Relaxed point defects in BiAs3Sc4 (Pm-3m)

Each is one defect in a periodic cell, named by the atoms that it adds and removes. Nearby atoms may have rearranged, and its site needn't be the most stable one. Unless it was free, the lattice is the bulk crystal's, which may come from another functional.

One interstitial H atom (As12Bi4HSc16), relaxed in r2SCAN+rVV10 with the lattice free:
33
Lattice="-5.611 -5.6098 -5.6292 -5.5918 -5.5917 5.5918 -5.61 5.6279 5.61" pbc="T T T"
Sc -5.718 -5.587 -2.867
Sc -8.408 -5.612 -0.041
As -8.43 -2.807 -0.042
Sc -5.628 -2.807 -0.026
As -2.82 -2.801 -0.019
H -7.568 0.766 1.914
Sc -8.404 -2.877 2.749
As -11.227 -8.393 2.757
Sc -8.434 -8.358 2.78
Sc -11.224 -5.586 2.758
As -8.417 -5.618 2.763
Sc -5.614 -5.612 2.753
As -11.219 -2.779 2.759
As -5.613 -2.807 2.775
Sc -5.568 -0.017 2.785
As -2.834 -0.001 2.781
As -5.635 2.799 2.783
As -8.53 -0.075 2.875
Sc -14.032 -5.609 5.505
Bi -11.216 -5.597 5.562
Sc -8.413 -5.586 5.569
Bi -5.61 -5.607 5.557
As -14.03 -2.792 5.572
Sc -11.217 -2.786 5.562
As -8.414 -2.779 5.564
Sc -5.614 -2.801 5.582
Bi -11.206 0.018 5.551
Bi -5.601 0.003 5.584
Sc -5.626 2.809 5.588
Sc -8.398 0.041 5.673
Sc -8.418 -2.788 8.371
As -8.417 0.017 8.401
Sc -8.415 2.822 8.392
